Relaxed structures from a DFT study of interstitial N at the coincidence interface of NiAl(110) with O-terminated α-quartz SiO2(0001)

They can include metastable forms and reference structures, such as a clean host or a free molecule. Learned potentials proposed many of the starting structures, and made any amorphous part.

A slab (Al92NNi92O96Si40, net moment 1.2 μB), relaxed in r2SCAN with the first 54 atoms held:
321
Lattice="8.5906 0 0 0 20.2483 0 0 0 36.5" pbc="T T F"
Si 1.721 12.199 15.049
O 2.204 10.683 15.067
Si 1.805 7.101 15.336
Si 5.924 9.851 15.316
Si 1.688 17.089 15.341
Si 6.051 14.707 15.378
Si 6.151 19.43 15.353
Si 1.35 2.234 15.541
Si 5.831 4.633 15.468
O 5.475 0.411 16.125
O 1.165 8.38 16.137
O 6.087 8.532 16.229
O 5.422 11.062 16.289
O 6.557 13.489 16.318
O 2.344 15.921 16.283
O 1.01 3.581 16.354
O 2.326 6.003 16.386
O 5.229 15.69 16.383
O 0.728 17.831 16.438
O 6.41 18.176 16.367
O 6.87 3.853 16.504
Al 2.36 9.73 16.47
O 1.416 0.973 16.603
O 4.889 5.296 16.65
O 1.46 12.817 16.575
Al 8.49 4.444 17.481
Al 3.287 5 17.531
Al 5.874 12.322 17.498
Al 5.809 16.915 17.548
Al 3.006 16.685 17.829
Al 0.069 16.781 17.811
Al 0.117 0.612 17.944
Al 2.833 0.674 17.907
Al 5.644 0.659 17.853
Al 0.334 8.46 17.875
Al 0.188 12.48 17.932
Al 2.891 12.56 17.924
Ni 1.487 14.754 17.912
Al 5.774 8.43 17.958
Ni 4.417 14.513 18.017
Ni 7.367 14.653 18.017
Al 5.869 4.613 18.116
Ni 4.17 10.477 18.078
Ni 1.561 18.764 18.133
Ni 7.201 18.951 18.122
Ni 7.101 2.482 18.219
Ni 1.925 3.15 18.195
Ni 1.363 6.28 18.234
Ni 4.206 18.799 18.171
Ni 4.3 2.659 18.31
Ni 7.466 6.517 18.319
Ni 7.521 10.481 18.267
Ni 2.962 8.428 18.371
Ni 1.549 10.507 18.466
O 8.468 16.508 5.586
O 3.692 18.692 6.507
O 4.498 12.891 6.594
N 8.346 15.902 6.599
O 0.276 10.173 6.71
O 8.449 0.442 6.785
O 8.529 5.289 6.841
O 4.636 2.846 6.861
O 4.344 7.285 6.861
O 5.249 11.922 7.642
O 0.902 4.36 7.75
O 0.772 19.705 7.682
O 6.277 17.449 7.806
O 5.284 1.83 7.935
O 0.96 9.312 7.89
O 4.959 16.832 8.003
Si 3.861 18.142 7.962
O 5.212 6.63 8.052
Si 4.041 12.887 8.147
Si 7.484 16.38 8.111
Si 8.33 10.337 8.229
Si 8.22 0.375 8.384
Si 4.064 2.813 8.372
Si 8.281 5.198 8.434
Si 3.968 7.624 8.398
O 2.624 12.295 8.575
O 2.611 2.279 8.743
O 6.908 9.777 8.668
O 6.943 14.987 8.702
O 2.577 17.392 8.653
O 7.044 4.422 9.072
O 2.661 7.04 9.092
O 4.366 9.036 9.066
O 0.116 11.643 9.102
O 4.416 14.107 9.124
O 8.574 17.064 9.051
O 4.375 19.221 9.091
O 6.98 19.898 9.05
O 0.121 1.571 9.354
O 4.434 3.979 9.429
O 0.084 6.426 9.406
Si 1.425 17.345 9.747
Si 5.735 9.567 9.751
Si 1.529 12.119 9.752
Si 5.805 14.622 9.796
Si 1.547 2.064 9.932
Si 5.659 19.65 9.934
Si 5.834 4.388 10.133
Si 1.421 6.989 10.121
O 5.404 10.952 10.506
O 1.346 13.508 10.53
O 1.297 18.721 10.598
O 5.341 0.802 10.691
O 1.296 3.448 10.744
O 1.101 8.469 10.683
O 6.348 13.411 10.717
O 5.532 15.897 10.724
O 5.659 5.845 10.807
O 6.245 8.46 10.81
O 2.015 10.971 10.776
O 1.697 16.134 10.779
O 2.138 0.957 10.947
O 6.004 18.507 11.036
O 6.148 3.282 11.274
O 1.816 5.981 11.336
Si 5.842 12.118 11.536
Si 1.577 14.737 11.55
Si 1.654 9.657 11.633
Si 6.065 7.128 11.69
Si 1.778 19.816 11.681
Si 5.795 17.089 11.766
Si 5.725 1.829 11.859
Si 1.504 4.507 11.939
O 3.013 9.152 12.328
O 4.538 12.468 12.429
O 2.963 14.558 12.375
O 7.464 6.883 12.461
O 7.066 11.645 12.453
O 0.26 14.762 12.51
O 3.072 19.321 12.503
O 7.156 16.807 12.604
O 0.511 10.01 12.712
O 4.478 17.113 12.72
O 0.576 20.107 12.717
O 6.938 1.282 12.757
O 4.386 1.999 12.757
O 0.122 4.585 12.81
O 4.875 7.344 12.759
O 2.745 4.094 12.899
Si 3.884 13.641 13.331
Si 3.949 8.473 13.434
Si 8.172 15.891 13.448
Si 8.121 11.028 13.489
Si 3.872 18.377 13.533
Si 8.125 0.657 13.637
Si 8.05 5.864 13.561
Si 3.68 3.06 13.72
O 0.834 16.723 14.036
O 4.851 9.611 14.127
O 5.1 14.37 14.108
O 5.178 19.107 14.112
O 0.362 12.254 14.171
O 0.239 1.894 14.425
O 0.671 6.548 14.363
O 4.868 3.844 14.488
O 2.902 13.105 14.48
O 6.828 5.524 14.573
O 3.069 7.728 14.565
O 7.351 10.219 14.647
O 7.402 15.325 14.749
O 7.586 19.855 14.734
O 2.796 2.315 14.84
O 2.919 17.981 14.78
Ni 7.176 16.691 19.719
Ni 4.481 12.614 19.768
Ni 7.213 12.615 19.826
Ni 1.525 16.651 19.847
Ni 4.454 16.678 19.779
Ni 7.221 0.533 19.927
Al 0.119 14.621 19.903
Al 2.965 14.636 19.872
Al 5.851 14.645 19.901
Ni 1.517 0.438 19.987
Ni 4.359 0.492 19.994
Al 0.158 2.541 19.962
Ni 7.338 4.529 20.027
Ni 4.301 4.556 20.019
Al 5.812 6.529 20.039
Al 2.989 6.612 20.007
Ni 7.273 8.547 19.997
Al 5.837 10.588 19.98
Ni 1.552 12.592 20.018
Al 0.062 18.699 19.987
Al 5.801 18.743 19.992
Al 5.795 2.545 20.131
Ni 1.557 4.577 20.14
Ni 4.518 8.579 20.128
Al 2.919 18.689 20.058
Al 2.914 2.48 20.178
Al 0.156 6.569 20.218
Ni 1.479 8.593 20.244
Al 0.077 10.595 20.238
Al 3.061 10.557 20.168
Ni 1.545 14.635 21.886
Ni 7.241 14.643 21.923
Ni 4.417 14.657 21.896
Al 0.066 16.654 21.898
Al 2.978 16.655 21.904
Al 5.835 16.673 21.911
Al 0.078 0.474 22.003
Al 2.945 0.46 22.049
Al 5.823 0.476 22.02
Ni 7.282 2.499 22.03
Al 0.079 12.638 22.012
Al 3.019 12.633 21.992
Al 5.82 12.635 21.954
Ni 1.487 18.679 22.015
Ni 4.404 18.68 21.999
Ni 7.245 18.695 22.013
Ni 1.484 2.497 22.087
Ni 4.389 2.499 22.095
Al 0.104 4.528 22.117
Al 2.964 4.531 22.124
Al 5.829 4.521 22.073
Ni 4.408 6.539 22.053
Ni 7.231 6.524 22.096
Ni 1.588 6.559 22.137
Al 2.998 8.569 22.13
Al 5.865 8.561 22.104
Ni 1.572 10.609 22.134
Ni 4.456 10.596 22.109
Ni 7.202 10.621 22.108
Al 0.077 8.572 22.155
Al 0.104 14.641 23.947
Al 2.97 14.646 23.944
Ni 1.535 16.662 23.904
Ni 1.508 0.493 24.048
Ni 7.249 0.472 24.047
Ni 1.563 12.61 24.022
Ni 7.218 12.628 24.04
Al 5.819 14.657 23.961
Ni 4.405 16.685 23.975
Ni 7.234 16.669 23.998
Al 0.094 18.696 24.022
Al 2.946 18.699 24.007
Al 5.822 18.693 24.031
Ni 4.405 0.475 24.051
Al 0.086 2.514 24.103
Al 2.952 2.503 24.095
Al 5.841 2.491 24.099
Ni 4.416 4.504 24.133
Al 2.997 6.545 24.146
Al 5.82 6.541 24.139
Al 0.101 6.551 24.128
Ni 4.42 8.568 24.126
Ni 7.261 8.573 24.148
Al 0.095 10.603 24.095
Al 2.988 10.598 24.104
Al 5.836 10.606 24.125
Ni 4.419 12.621 24.089
Ni 1.528 4.544 24.154
Ni 7.252 4.533 24.159
Ni 1.538 8.578 24.161
Ni 7.285 14.671 25.95
Al 0.177 16.659 25.926
Al 2.95 0.48 26.048
Al 0.095 12.629 25.99
Ni 1.546 14.619 25.97
Ni 4.352 14.683 25.952
Al 2.912 16.674 25.96
Ni 4.333 18.693 26.006
Ni 7.295 18.66 26.026
Al 5.831 0.411 26.1
Al 0.102 0.482 26.055
Ni 1.532 2.505 26.105
Ni 4.4 2.479 26.113
Ni 7.255 2.495 26.117
Al 2.975 4.517 26.148
Ni 1.567 6.563 26.127
Ni 7.243 6.555 26.135
Al 2.99 8.586 26.135
Al 5.819 8.585 26.138
Ni 1.528 10.597 26.1
Ni 4.408 10.612 26.088
Ni 7.263 10.612 26.103
Al 2.997 12.619 26.109
Al 5.785 16.664 26.091
Ni 1.532 18.717 26.057
Al 0.106 4.548 26.186
Al 5.819 4.524 26.182
Ni 4.399 6.555 26.2
Al 0.102 8.551 26.182
Al 5.78 12.707 26.202
Ni 1.482 12.641 27.923
Ni 7.35 12.617 27.94
Ni 4.183 16.592 27.947
Ni 7.459 16.663 27.854
Ni 1.557 0.464 27.983
Ni 4.353 0.475 28.019
Ni 7.292 0.496 28.018
Ni 5.869 14.759 27.954
Ni 1.492 16.684 28.031
Ni 5.787 18.538 27.963
Ni 1.571 4.481 28.069
Ni 0.118 6.472 28.104
Ni 1.572 8.635 28.087
Ni 4.386 8.666 28.071
Ni 7.242 8.655 28.087
Al 0.075 14.597 28.059
Al 2.984 14.576 28.075
Al 0.068 18.77 28.101
Al 0.119 2.476 28.22
Al 2.968 2.487 28.233
Al 5.819 2.458 28.162
Ni 7.252 4.487 28.154
Ni 4.364 4.574 28.167
Al 5.904 6.65 28.223
Al 0.115 10.657 28.215
Al 2.956 10.678 28.161
Al 5.845 10.652 28.152
Al 3.023 18.685 28.162
Al 2.879 6.585 28.27
Al 5.863 16.728 29.57
Al 5.846 19.99 29.698
Al 0.102 7.997 29.79
Al 5.827 4.547 29.997
Al 8.588 16.682 29.951

A slab (Al92NNi92O96Si40, net moment 0.4 μB), relaxed in r2SCAN with the first 54 atoms held:
321
Lattice="8.5906 0 0 0 20.2483 0 0 0 36.5" pbc="T T F"
Si 1.721 12.199 15.049
O 2.204 10.683 15.067
Si 1.805 7.101 15.336
Si 5.924 9.851 15.316
Si 1.688 17.089 15.341
Si 6.051 14.707 15.378
Si 6.151 19.43 15.353
Si 1.35 2.234 15.541
Si 5.831 4.633 15.468
O 5.475 0.411 16.125
O 1.165 8.38 16.137
O 6.087 8.532 16.229
O 5.422 11.062 16.289
O 6.557 13.489 16.318
O 2.344 15.921 16.283
O 1.01 3.581 16.354
O 2.326 6.003 16.386
O 5.229 15.69 16.383
O 0.728 17.831 16.438
O 6.41 18.176 16.367
O 6.87 3.853 16.504
Al 2.36 9.73 16.47
O 1.416 0.973 16.603
O 4.889 5.296 16.65
O 1.46 12.817 16.575
Al 8.49 4.444 17.481
Al 3.287 5 17.531
Al 5.874 12.322 17.498
Al 5.809 16.915 17.548
Al 3.006 16.685 17.829
Al 0.069 16.781 17.811
Al 0.117 0.612 17.944
Al 2.833 0.674 17.907
Al 5.644 0.659 17.853
Al 0.334 8.46 17.875
Al 0.188 12.48 17.932
Al 2.891 12.56 17.924
Ni 1.487 14.754 17.912
Al 5.774 8.43 17.958
Ni 4.417 14.513 18.017
Ni 7.367 14.653 18.017
Al 5.869 4.613 18.116
Ni 4.17 10.477 18.078
Ni 1.561 18.764 18.133
Ni 7.201 18.951 18.122
Ni 7.101 2.482 18.219
Ni 1.925 3.15 18.195
Ni 1.363 6.28 18.234
Ni 4.206 18.799 18.171
Ni 4.3 2.659 18.31
Ni 7.466 6.517 18.319
Ni 7.521 10.481 18.267
Ni 2.962 8.428 18.371
Ni 1.549 10.507 18.466
O 2.945 0.369 5.364
N 3.115 0.173 6.455
O 3.13 13.829 6.595
O 3.667 18.876 6.64
O 8.408 0.647 6.747
O 4.452 2.968 6.83
O 8.472 5.263 6.849
O 0.196 10.112 6.753
O 4.27 7.255 6.856
O 0.669 19.794 7.565
O 0.835 4.314 7.746
O 5.159 1.875 7.782
O 5.138 6.558 8.023
O 0.783 9.241 7.977
O 5.278 12.656 7.972
Si 3.704 13.262 7.963
O 4.752 16.88 8.044
O 6.132 17.416 8.032
Si 3.744 18.209 8.093
Si 8.139 0.446 8.329
Si 8.24 10.378 8.254
Si 3.988 2.839 8.376
Si 8.232 5.168 8.443
Si 3.916 7.569 8.405
O 2.633 12.212 8.596
O 6.82 14.84 8.588
O 2.331 17.594 8.599
O 6.757 9.952 8.658
O 2.543 2.291 8.758
O 6.843 19.99 8.905
O 6.991 4.389 9.079
O 2.604 6.984 9.089
O 4.323 8.957 9.103
O 0.085 11.667 9.112
Si 5.698 13.786 9.096
Si 6.892 16.378 9.068
O 4.148 14.338 9.177
O 8.384 16.972 9.177
O 4.299 19.231 9.257
O 0.068 1.548 9.39
O 0.041 6.374 9.433
O 4.408 3.924 9.489
Si 1.531 12.099 9.746
Si 5.68 9.535 9.775
Si 1.262 17.326 9.758
Si 5.629 19.798 9.949
Si 1.506 2.025 9.959
Si 1.38 6.95 10.137
Si 5.802 4.398 10.163
O 6.213 13.195 10.514
O 6.113 16.347 10.505
O 5.335 1.012 10.587
O 1.35 13.463 10.581
O 1.066 8.415 10.723
O 6.348 8.383 10.694
O 5.281 10.746 10.744
O 1.738 16.108 10.697
O 1.145 18.666 10.682
O 1.261 3.38 10.814
O 5.593 5.864 10.785
O 1.971 10.922 10.763
O 2.124 0.879 10.904
O 6.112 18.861 11.185
O 1.79 5.932 11.341
O 6.151 3.38 11.374
Si 5.742 12.061 11.549
Si 1.553 14.749 11.525
Si 1.591 9.643 11.639
Si 6.071 7.133 11.652
Si 1.739 19.771 11.692
Si 5.979 17.348 11.752
Si 5.727 1.898 11.869
Si 1.487 4.475 11.972
O 7.45 6.84 12.444
O 2.925 9.16 12.393
O 4.465 12.525 12.422
O 0.177 14.859 12.414
O 6.993 11.753 12.519
O 2.878 14.624 12.459
O 3.051 19.281 12.487
O 4.572 17.168 12.562
O 6.933 1.288 12.736
O 4.881 7.424 12.702
O 0.415 10.033 12.673
O 4.382 1.989 12.769
O 7.215 17.042 12.751
O 0.596 20.146 12.762
O 2.744 4.087 12.922
O 0.12 4.562 12.863
Si 3.844 13.688 13.345
Si 3.929 8.493 13.435
Si 8.161 15.942 13.445
Si 8.076 11.074 13.481
Si 3.896 18.337 13.482
Si 8.112 0.68 13.644
Si 8.043 5.86 13.57
Si 3.68 3.051 13.732
O 0.86 16.688 14.049
O 4.831 9.621 14.146
O 5.077 14.394 14.121
O 5.17 19.084 14.121
O 0.365 12.266 14.168
O 0.216 1.918 14.442
O 0.659 6.565 14.365
O 4.873 3.83 14.497
O 2.909 13.113 14.518
O 6.819 5.542 14.588
O 3.091 7.698 14.574
O 7.343 10.24 14.653
O 7.393 15.322 14.727
O 2.956 17.907 14.734
O 7.577 19.876 14.74
O 2.799 2.3 14.85
Ni 7.176 16.691 19.72
Ni 4.481 12.614 19.768
Ni 7.212 12.614 19.826
Ni 1.525 16.651 19.848
Ni 4.454 16.679 19.779
Ni 7.222 0.533 19.927
Al 0.119 14.621 19.903
Al 2.965 14.636 19.872
Al 5.851 14.645 19.901
Ni 1.517 0.438 19.987
Ni 4.359 0.493 19.993
Al 0.157 2.541 19.962
Ni 7.338 4.529 20.027
Ni 4.3 4.556 20.019
Al 5.812 6.529 20.04
Al 2.989 6.612 20.007
Ni 7.272 8.547 19.996
Al 5.836 10.588 19.98
Ni 1.552 12.593 20.019
Al 0.062 18.699 19.987
Al 5.801 18.743 19.992
Al 5.795 2.545 20.13
Ni 1.557 4.577 20.14
Ni 4.518 8.579 20.127
Al 2.919 18.689 20.058
Al 2.914 2.48 20.178
Al 0.156 6.57 20.218
Ni 1.479 8.593 20.245
Al 0.077 10.595 20.237
Al 3.061 10.557 20.168
Ni 1.545 14.635 21.886
Ni 7.24 14.643 21.923
Ni 4.417 14.657 21.896
Al 0.066 16.654 21.898
Al 2.978 16.655 21.904
Al 5.835 16.673 21.911
Al 0.078 0.474 22.003
Al 2.945 0.46 22.049
Al 5.823 0.476 22.02
Ni 7.282 2.498 22.031
Al 0.079 12.638 22.012
Al 3.019 12.633 21.993
Al 5.82 12.635 21.954
Ni 1.487 18.679 22.015
Ni 4.404 18.68 21.999
Ni 7.245 18.695 22.013
Ni 1.484 2.496 22.087
Ni 4.389 2.499 22.094
Al 0.104 4.528 22.117
Al 2.964 4.531 22.125
Al 5.829 4.521 22.073
Ni 4.408 6.539 22.052
Ni 7.231 6.524 22.096
Ni 1.588 6.558 22.138
Al 2.998 8.569 22.13
Al 5.865 8.561 22.103
Ni 1.571 10.609 22.134
Ni 4.456 10.596 22.108
Ni 7.202 10.621 22.108
Al 0.077 8.572 22.155
Al 0.104 14.641 23.947
Al 2.97 14.646 23.944
Ni 1.535 16.662 23.905
Ni 1.508 0.493 24.048
Ni 7.249 0.472 24.047
Ni 1.563 12.61 24.022
Ni 7.218 12.628 24.041
Al 5.819 14.657 23.961
Ni 4.405 16.685 23.976
Ni 7.234 16.669 23.999
Al 0.094 18.696 24.022
Al 2.946 18.699 24.007
Al 5.822 18.693 24.031
Ni 4.405 0.474 24.05
Al 0.086 2.514 24.103
Al 2.952 2.503 24.095
Al 5.841 2.491 24.099
Ni 4.416 4.504 24.134
Al 2.997 6.545 24.146
Al 5.82 6.541 24.139
Al 0.101 6.551 24.128
Ni 4.42 8.568 24.126
Ni 7.261 8.573 24.148
Al 0.095 10.603 24.095
Al 2.987 10.598 24.104
Al 5.836 10.606 24.125
Ni 4.419 12.621 24.089
Ni 1.528 4.544 24.154
Ni 7.252 4.533 24.159
Ni 1.538 8.578 24.16
Ni 7.285 14.671 25.95
Al 0.177 16.659 25.926
Al 2.95 0.48 26.048
Al 0.095 12.629 25.99
Ni 1.546 14.619 25.97
Ni 4.352 14.683 25.952
Al 2.912 16.675 25.961
Ni 4.333 18.693 26.006
Ni 7.295 18.66 26.026
Al 5.831 0.411 26.1
Al 0.102 0.482 26.055
Ni 1.532 2.505 26.105
Ni 4.4 2.479 26.114
Ni 7.255 2.495 26.117
Al 2.975 4.518 26.148
Ni 1.567 6.563 26.127
Ni 7.243 6.556 26.135
Al 2.99 8.586 26.135
Al 5.819 8.585 26.138
Ni 1.528 10.597 26.1
Ni 4.408 10.612 26.088
Ni 7.263 10.612 26.103
Al 2.997 12.619 26.109
Al 5.785 16.664 26.091
Ni 1.532 18.717 26.057
Al 0.106 4.548 26.186
Al 5.819 4.524 26.182
Ni 4.399 6.555 26.2
Al 0.102 8.551 26.181
Al 5.779 12.707 26.203
Ni 1.482 12.641 27.923
Ni 7.35 12.617 27.94
Ni 4.183 16.592 27.947
Ni 7.459 16.663 27.854
Ni 1.557 0.464 27.983
Ni 4.353 0.475 28.019
Ni 7.292 0.496 28.017
Ni 5.869 14.759 27.954
Ni 1.492 16.684 28.031
Ni 5.787 18.538 27.963
Ni 1.571 4.481 28.069
Ni 0.118 6.472 28.104
Ni 1.572 8.635 28.087
Ni 4.386 8.666 28.071
Ni 7.242 8.655 28.087
Al 0.075 14.597 28.059
Al 2.984 14.576 28.075
Al 0.068 18.771 28.1
Al 0.119 2.476 28.22
Al 2.967 2.487 28.233
Al 5.819 2.458 28.162
Ni 7.252 4.487 28.154
Ni 4.364 4.574 28.167
Al 5.904 6.65 28.224
Al 0.115 10.657 28.215
Al 2.955 10.678 28.161
Al 5.845 10.652 28.152
Al 3.023 18.686 28.162
Al 2.879 6.585 28.27
Al 5.863 16.728 29.571
Al 5.846 19.99 29.698
Al 0.102 7.997 29.79
Al 5.827 4.547 29.997
Al 8.588 16.683 29.951

A slab (Al92Ni92O96Si40, net moment 2 μB), relaxed in r2SCAN with the first 54 atoms held:
320
Lattice="8.5906 0 0 0 20.2483 0 0 0 36.5" pbc="T T F"
Si 1.721 12.199 15.049
O 2.204 10.683 15.067
Si 1.805 7.101 15.336
Si 5.924 9.851 15.316
Si 1.688 17.089 15.341
Si 6.051 14.707 15.378
Si 6.151 19.43 15.353
Si 1.35 2.234 15.541
Si 5.831 4.633 15.468
O 5.475 0.411 16.125
O 1.165 8.38 16.137
O 6.087 8.532 16.229
O 5.422 11.062 16.289
O 6.557 13.489 16.318
O 2.344 15.921 16.283
O 1.01 3.581 16.354
O 2.326 6.003 16.386
O 5.229 15.69 16.383
O 0.728 17.831 16.438
O 6.41 18.176 16.367
O 6.87 3.853 16.504
Al 2.36 9.73 16.47
O 1.416 0.973 16.603
O 4.889 5.296 16.65
O 1.46 12.817 16.575
Al 8.49 4.444 17.481
Al 3.287 5 17.531
Al 5.874 12.322 17.498
Al 5.809 16.915 17.548
Al 3.006 16.685 17.829
Al 0.069 16.781 17.811
Al 0.117 0.612 17.944
Al 2.833 0.674 17.907
Al 5.644 0.659 17.853
Al 0.334 8.46 17.875
Al 0.188 12.48 17.932
Al 2.891 12.56 17.924
Ni 1.487 14.754 17.912
Al 5.774 8.43 17.958
Ni 4.417 14.513 18.017
Ni 7.367 14.653 18.017
Al 5.869 4.613 18.116
Ni 4.17 10.477 18.078
Ni 1.561 18.764 18.133
Ni 7.201 18.951 18.122
Ni 7.101 2.482 18.219
Ni 1.925 3.15 18.195
Ni 1.363 6.28 18.234
Ni 4.206 18.799 18.171
Ni 4.3 2.659 18.31
Ni 7.466 6.517 18.319
Ni 7.521 10.481 18.267
Ni 2.962 8.428 18.371
Ni 1.549 10.507 18.466
O 2.555 0.278 6.592
O 3.131 13.821 6.589
O 8.141 0.721 6.671
O 3.719 19.033 6.713
O 0.201 10.103 6.751
O 4.563 2.895 6.86
O 8.481 5.221 6.851
O 4.292 7.255 6.856
O 0.482 19.866 7.324
O 0.846 4.297 7.771
O 5.242 1.841 7.874
O 5.149 6.558 8.03
O 0.79 9.236 7.977
O 5.282 12.662 7.976
Si 3.707 13.261 7.96
O 4.729 16.91 8.013
O 6.114 17.431 8.019
Si 3.736 18.254 8.109
Si 8.05 0.494 8.271
Si 8.244 10.372 8.251
Si 4.042 2.811 8.39
Si 8.236 5.16 8.445
Si 3.925 7.569 8.401
O 2.638 12.208 8.592
O 6.81 14.858 8.59
O 2.303 17.648 8.583
O 2.59 2.254 8.744
O 6.762 9.946 8.656
O 6.862 19.964 8.964
O 6.998 4.386 9.094
O 2.605 6.989 9.074
O 4.329 8.956 9.105
O 0.089 11.663 9.107
Si 5.695 13.797 9.097
Si 6.876 16.398 9.06
O 4.142 14.344 9.171
O 8.371 16.99 9.166
O 0.098 1.55 9.305
O 4.302 19.195 9.339
O 0.04 6.382 9.416
O 4.412 3.928 9.489
Si 1.536 12.091 9.741
Si 1.252 17.329 9.749
Si 5.684 9.539 9.775
Si 1.519 2.014 9.924
Si 5.633 19.792 9.997
Si 1.383 6.949 10.122
Si 5.802 4.405 10.17
O 6.209 13.211 10.518
O 6.097 16.379 10.496
O 5.339 1.02 10.6
O 1.356 13.451 10.581
O 1.069 8.406 10.724
O 6.35 8.394 10.706
O 5.283 10.758 10.733
O 1.739 16.092 10.655
O 1.135 18.645 10.707
O 1.265 3.366 10.784
O 5.593 5.875 10.783
O 1.976 10.911 10.754
O 2.103 0.861 10.88
O 6.126 18.878 11.244
O 1.795 5.917 11.315
O 6.143 3.392 11.388
Si 5.744 12.068 11.547
Si 1.561 14.747 11.51
Si 1.593 9.637 11.637
Si 6.075 7.138 11.657
Si 1.734 19.764 11.693
Si 5.976 17.351 11.767
Si 5.729 1.907 11.881
Si 1.488 4.462 11.947
O 7.455 6.837 12.443
O 2.928 9.156 12.392
O 4.468 12.525 12.425
O 2.886 14.63 12.445
O 0.189 14.86 12.405
O 6.997 11.754 12.512
O 3.053 19.29 12.488
O 4.565 17.167 12.57
O 6.941 1.299 12.739
O 4.887 7.424 12.71
O 0.418 10.033 12.67
O 4.386 1.982 12.783
O 0.124 4.557 12.842
O 7.21 17.022 12.758
O 0.602 20.152 12.768
O 2.741 4.072 12.901
Si 3.844 13.693 13.341
Si 3.93 8.493 13.437
Si 8.166 15.931 13.445
Si 8.077 11.073 13.477
Si 3.893 18.341 13.484
Si 8.114 0.682 13.647
Si 8.05 5.851 13.563
Si 3.678 3.053 13.732
O 0.861 16.683 14.049
O 4.829 9.624 14.148
O 5.074 14.398 14.122
O 5.168 19.085 14.124
O 0.364 12.264 14.17
O 0.215 1.921 14.445
O 0.666 6.554 14.361
O 4.863 3.842 14.495
O 2.902 13.118 14.51
O 6.827 5.529 14.582
O 3.091 7.699 14.576
O 7.34 10.238 14.647
O 7.4 15.307 14.726
O 2.951 17.914 14.735
O 7.577 19.876 14.739
O 2.797 2.304 14.851
Ni 7.176 16.691 19.72
Ni 4.481 12.614 19.768
Ni 7.213 12.614 19.826
Ni 1.525 16.651 19.848
Ni 4.454 16.679 19.779
Ni 7.222 0.533 19.927
Al 0.119 14.621 19.903
Al 2.965 14.636 19.872
Al 5.851 14.645 19.901
Ni 1.517 0.438 19.987
Ni 4.359 0.493 19.994
Al 0.157 2.541 19.962
Ni 7.338 4.529 20.027
Ni 4.3 4.555 20.019
Al 5.812 6.529 20.04
Al 2.989 6.612 20.007
Ni 7.272 8.547 19.996
Al 5.836 10.588 19.98
Ni 1.552 12.593 20.019
Al 0.062 18.698 19.987
Al 5.801 18.743 19.992
Al 5.795 2.545 20.13
Ni 1.557 4.577 20.14
Ni 4.518 8.579 20.127
Al 2.919 18.689 20.058
Al 2.914 2.48 20.178
Al 0.156 6.57 20.218
Ni 1.479 8.593 20.245
Al 0.077 10.595 20.237
Al 3.061 10.557 20.168
Ni 1.545 14.635 21.886
Ni 7.24 14.643 21.923
Ni 4.417 14.657 21.896
Al 0.066 16.654 21.898
Al 2.978 16.655 21.904
Al 5.835 16.673 21.911
Al 0.078 0.474 22.003
Al 2.945 0.46 22.049
Al 5.823 0.476 22.02
Ni 7.282 2.498 22.031
Al 0.079 12.638 22.012
Al 3.019 12.633 21.993
Al 5.82 12.635 21.954
Ni 1.487 18.679 22.015
Ni 4.404 18.68 21.999
Ni 7.245 18.695 22.013
Ni 1.484 2.496 22.087
Ni 4.389 2.499 22.094
Al 0.104 4.528 22.117
Al 2.964 4.531 22.125
Al 5.829 4.521 22.073
Ni 4.408 6.539 22.053
Ni 7.231 6.524 22.096
Ni 1.588 6.558 22.138
Al 2.998 8.569 22.13
Al 5.865 8.561 22.103
Ni 1.571 10.609 22.134
Ni 4.456 10.596 22.108
Ni 7.202 10.621 22.108
Al 0.077 8.572 22.155
Al 0.104 14.641 23.947
Al 2.97 14.646 23.944
Ni 1.535 16.662 23.905
Ni 1.508 0.493 24.048
Ni 7.249 0.472 24.047
Ni 1.563 12.61 24.022
Ni 7.218 12.628 24.041
Al 5.819 14.656 23.961
Ni 4.405 16.685 23.976
Ni 7.234 16.669 23.999
Al 0.094 18.696 24.022
Al 2.946 18.699 24.007
Al 5.822 18.693 24.032
Ni 4.405 0.474 24.05
Al 0.086 2.514 24.103
Al 2.952 2.503 24.095
Al 5.841 2.491 24.099
Ni 4.416 4.504 24.134
Al 2.997 6.545 24.146
Al 5.82 6.541 24.139
Al 0.101 6.551 24.128
Ni 4.42 8.568 24.126
Ni 7.261 8.573 24.148
Al 0.095 10.603 24.095
Al 2.987 10.598 24.104
Al 5.836 10.606 24.125
Ni 4.419 12.621 24.089
Ni 1.528 4.544 24.154
Ni 7.252 4.533 24.159
Ni 1.538 8.578 24.16
Ni 7.285 14.671 25.95
Al 0.177 16.659 25.926
Al 2.95 0.48 26.048
Al 0.095 12.629 25.99
Ni 1.546 14.619 25.97
Ni 4.352 14.683 25.952
Al 2.912 16.674 25.961
Ni 4.333 18.693 26.006
Ni 7.295 18.66 26.026
Al 5.831 0.411 26.1
Al 0.102 0.482 26.055
Ni 1.532 2.505 26.105
Ni 4.4 2.479 26.113
Ni 7.255 2.495 26.117
Al 2.975 4.518 26.148
Ni 1.567 6.563 26.127
Ni 7.243 6.555 26.135
Al 2.99 8.586 26.135
Al 5.819 8.584 26.138
Ni 1.528 10.597 26.1
Ni 4.408 10.612 26.088
Ni 7.263 10.612 26.103
Al 2.997 12.619 26.109
Al 5.785 16.663 26.091
Ni 1.532 18.717 26.057
Al 0.106 4.548 26.186
Al 5.819 4.524 26.182
Ni 4.399 6.555 26.2
Al 0.102 8.551 26.181
Al 5.779 12.707 26.203
Ni 1.482 12.641 27.923
Ni 7.35 12.617 27.94
Ni 4.183 16.592 27.947
Ni 7.459 16.663 27.854
Ni 1.557 0.464 27.983
Ni 4.353 0.475 28.019
Ni 7.292 0.496 28.017
Ni 5.869 14.759 27.954
Ni 1.492 16.684 28.031
Ni 5.787 18.538 27.963
Ni 1.571 4.481 28.069
Ni 0.118 6.472 28.104
Ni 1.572 8.635 28.087
Ni 4.386 8.666 28.071
Ni 7.242 8.655 28.087
Al 0.075 14.597 28.059
Al 2.984 14.576 28.075
Al 0.068 18.77 28.101
Al 0.119 2.476 28.22
Al 2.968 2.487 28.233
Al 5.819 2.458 28.162
Ni 7.252 4.486 28.154
Ni 4.364 4.574 28.167
Al 5.904 6.65 28.224
Al 0.115 10.657 28.215
Al 2.955 10.678 28.161
Al 5.845 10.652 28.152
Al 3.023 18.686 28.162
Al 2.879 6.585 28.27
Al 5.863 16.728 29.571
Al 5.846 19.99 29.698
Al 0.102 7.997 29.79
Al 5.827 4.547 29.997
Al 8.588 16.682 29.951
